Relaxed surfaces of K2Ti5O10 (Cmcm)

Miller indices refer to the conventional cell with roughly a = 14.8 Å, b = 5.2 Å, c = 12.8 Å. A slab's termination, or an adsorbate's site, needn't be the most stable one. Unless it was free, the lattice is the bulk crystal's, which may come from another functional.

A (001) slab (4 K, 20 O and 10 Ti atoms, net moment 4 μB), relaxed in r2SCAN:
34
Lattice="5.1532 0 0 2.5766 7.4269 0 0 0 28.4049" pbc="T T F"
K 4.389 1.594 8.064
O 3.454 0.107 9.932
O 3.426 6 9.942
O 0.866 1.544 10.036
O 3.464 3.026 9.969
O 6.012 4.479 9.953
Ti 2.559 4.508 10.802
Ti 5.133 6.095 10.933
Ti 5.162 0.05 11.033
Ti 2.588 1.498 11.072
Ti 5.167 3.098 11.089
O 6.881 5.993 11.937
O 4.307 1.593 12.043
O 1.697 3.088 12.002
O 4.258 4.521 11.953
O 1.697 0.055 12.117
K 3.36 5.634 14.152
K 0.783 1.793 14.253
O 4.274 7.372 16.288
O 4.273 4.339 16.403
O 6.884 5.834 16.362
O 4.304 1.434 16.468
O 1.682 2.906 16.452
Ti 2.591 4.329 17.316
Ti 5.165 5.929 17.333
Ti 2.586 7.377 17.372
Ti 2.556 1.332 17.472
Ti 5.136 2.919 17.603
O 6.04 4.401 18.436
O 3.443 5.883 18.369
O 0.85 1.427 18.463
O 3.436 2.948 18.452
O 6.031 7.32 18.473
K 6.965 5.833 20.341

A (001) slab (4 K, 20 O and 10 Ti atoms, net moment 3.9 μB), relaxed in r2SCAN with the first 12 atoms held:
34
Lattice="5.1532 0 0 2.5766 7.4269 0 0 0 26.2961" pbc="T T F"
Ti 0 0 10.991
Ti 2.577 1.411 10.991
Ti 5.153 3.006 10.991
Ti 2.577 4.421 10.991
Ti 5.153 6.016 10.991
O 4.298 1.493 11.989
O 1.695 2.986 11.997
O 4.272 4.441 11.997
O 6.874 5.933 11.989
O 1.686 0 12.094
K 0.795 1.764 14.202
K 3.372 5.662 14.202
K 4.378 1.808 7.924
K 6.954 5.619 7.924
O 3.468 0 9.852
O 0.848 1.49 9.964
O 3.443 2.99 9.956
O 6.02 4.437 9.956
O 3.425 5.937 9.964
O 1.74 0 16.307
O 4.376 1.484 16.393
O 1.779 3.006 16.385
O 4.355 4.421 16.385
O 6.952 5.943 16.393
Ti 2.675 1.448 17.308
Ti 5.252 5.979 17.308
Ti 0.071 0 17.53
Ti 5.224 3.014 17.47
Ti 2.647 4.413 17.47
O 0.951 1.478 18.336
O 3.527 5.949 18.336
O 3.527 0 18.354
O 3.525 2.977 18.365
O 6.102 4.449 18.365
